Relaxed crystal structures

Sb2SeS2 (R-3m), relaxed in r2SCAN+rVV10:
{"group": "R-3m", "cell": {"a": 3.938, "c": 28.288}, "sites": [["Sb", "6c", 0, 0, 0.4013], ["Se", "3a", 0, 0, 0], ["S", "6c", 0, 0, 0.2158]]}

Sb2SeS2 (C2/m), relaxed in r2SCAN+rVV10:
{"group": "C2/m", "cell": {"a": 16.267, "b": 3.864, "c": 9.067, "beta": 108.02}, "sites": [["Sb", "4i", 0.1159, 0, 0.4509], ["Sb", "4i", 0.3225, 0, 0.9065], ["S", "4i", 0.2315, 0, 0.3234], ["Se", "4i", 0.4797, 0, 0.716], ["S", "4i", 0.1666, 0, 0.8792]]}

Pb2SeS (Amm2), relaxed in r2SCAN+rVV10:
{"group": "Amm2", "cell": {"a": 4.351, "b": 4.211, "c": 11.843}, "sites": [["Pb", "2a", 0, 0, 0], ["Pb", "2b", 0.5, 0, 0.2565], ["Se", "2a", 0, 0, 0.763], ["S", "2b", 0.5, 0, 0.4831]]}

As2Se2S (Pnma), relaxed in r2SCAN+D4:
{"group": "Pnma", "cell": {"a": 11.718, "b": 3.66, "c": 11.46}, "sites": [["As", "4c", 0.5513, 0.25, 0.1789], ["As", "4c", 0.6255, 0.75, 0.4657], ["Se", "4c", 0.6325, 0.75, 0.0609], ["Se", "4c", 0.7057, 0.25, 0.3195], ["S", "4c", 0.4524, 0.75, 0.3838]]}

Bi2SeS2 (C2/m), relaxed in r2SCAN+D4:
{"group": "C2/m", "cell": {"a": 14.889, "b": 4.028, "c": 9.455, "beta": 97.15}, "sites": [["Bi", "4i", 0.1221, 0, 0.4851], ["Bi", "4i", 0.3137, 0, 0.8721], ["S", "4i", 0.2596, 0, 0.3414], ["Se", "4i", 0.4675, 0, 0.6885], ["S", "4i", 0.1391, 0, 0.9405]]}

Bi2SeS2 (P21/m), relaxed in r2SCAN+D4:
{"group": "P2_1/m", "cell": {"a": 7.299, "b": 4.051, "c": 9.889, "beta": 93.9}, "sites": [["Bi", "2e", 0.2489, 0.25, 0.4892], ["Bi", "2e", 0.5977, 0.25, 0.8575], ["S", "2e", 0.5493, 0.25, 0.3375], ["Se", "2e", 0.9274, 0.25, 0.6732], ["S", "2e", 0.2767, 0.25, 0.975]]}

Sb2SeS2 (P21/m), relaxed in r2SCAN+rVV10:
{"group": "P2_1/m", "cell": {"a": 8.279, "b": 3.865, "c": 9.096, "beta": 102.29}, "sites": [["Sb", "2e", 0.2443, 0.25, 0.4841], ["Sb", "2e", 0.6317, 0.25, 0.8871], ["S", "2e", 0.4665, 0.25, 0.3294], ["Se", "2e", 0.9331, 0.25, 0.6725], ["S", "2e", 0.337, 0.25, 0.8963]]}

As2Se2S (P21/m), relaxed in r2SCAN+rVV10:
{"group": "P2_1/m", "cell": {"a": 6.837, "b": 3.681, "c": 9.617, "beta": 91.75}, "sites": [["As", "2e", 0.2514, 0.25, 0.4435], ["As", "2e", 0.5747, 0.25, 0.8632], ["Se", "2e", 0.5647, 0.25, 0.3214], ["Se", "2e", 0.9246, 0.25, 0.6853], ["S", "2e", 0.284, 0.25, 0.98]]}

As2Se2S (C2/m), relaxed in r2SCAN+D4:
{"group": "C2/m", "cell": {"a": 13.802, "b": 3.691, "c": 9.273, "beta": 94.49}, "sites": [["As", "4i", 0.1222, 0, 0.4393], ["As", "4i", 0.2983, 0, 0.8604], ["S", "4i", 0.2632, 0, 0.3345], ["Se", "4i", 0.4635, 0, 0.7055], ["Se", "4i", 0.1306, 0, 0.9659]]}

As4Se3S3 (Cm), relaxed in r2SCAN+rVV10:
{"group": "Cm", "cell": {"a": 13.772, "b": 3.65, "c": 9.317, "beta": 95.7}, "sites": [["As", "2a", 0.1146, 0, 0.4293], ["As", "2a", 0.8925, 0, 0.5782], ["As", "2a", 0.2995, 0, 0.8797], ["As", "2a", 0.7094, 0, 0.1437], ["S", "2a", 0.2617, 0, 0.3379], ["Se", "2a", 0.736, 0, 0.6796], ["Se", "2a", 0.4775, 0, 0.7215], ["Se", "2a", 0.5286, 0, 0.2855], ["S", "2a", 0.1475, 0, 0.968], ["S", "2a", 0.8615, 0, 0.0565]]}
